Relaxed structures: P-3m1 ZrTe2(0001) on P63mc CdBr2(0001)

1 cell of ZrTe2(0001) on 1 of CdBr2(0001), with [2-1-10] along [11-20]; the film is strained by +0.0% and +0.0% in the plane and +0.0% along its normal. The learned potential PET-MAD placed the film on the substrate, for up to three pairs of terminations. DFT then relaxed up to 6 Å on each side of the interface, with the rest of the substrate held and the rest of the film rigid, and the same atoms of each slab alone.

The interface (8 Br, 4 Cd, 4 Te and 2 Zr atoms), relaxed in r2SCAN+rVV10:
18
Lattice="3.99 0 0 -1.995 3.4554 0 0 0 50.4" pbc="T T F"
Br 0 2.3 7.435
Cd 1.996 1.148 8.996
Br 1.995 3.451 10.557
Br 1.995 1.152 13.699
Cd 0 2.304 15.27
Br 0 0 16.84
Br 0 2.304 20.005
Cd 1.995 1.152 21.576
Br 0 0 23.146
Br 1.998 1.145 26.279
Cd 0.003 2.297 27.84
Br 1.999 3.448 29.402
Te 2.005 1.136 32.661
Zr 0.013 2.286 34.43
Te -1.981 3.437 36.198
Te 2.012 1.139 39.418
Zr 0.015 2.28 41.179
Te -1.973 3.442 42.946

The strained slab of P-3m1 ZrTe2(0001) alone (4 Te and 2 Zr atoms), relaxed in r2SCAN+rVV10:
6
Lattice="3.99 0 0 -1.995 3.4554 0 0 0 24" pbc="T T F"
Te 2.002 1.142 6.844
Zr 0.01 2.288 8.61
Te -1.983 3.445 10.37
Te 2.016 1.143 13.627
Zr 0.019 2.284 15.389
Te -1.969 3.446 17.156
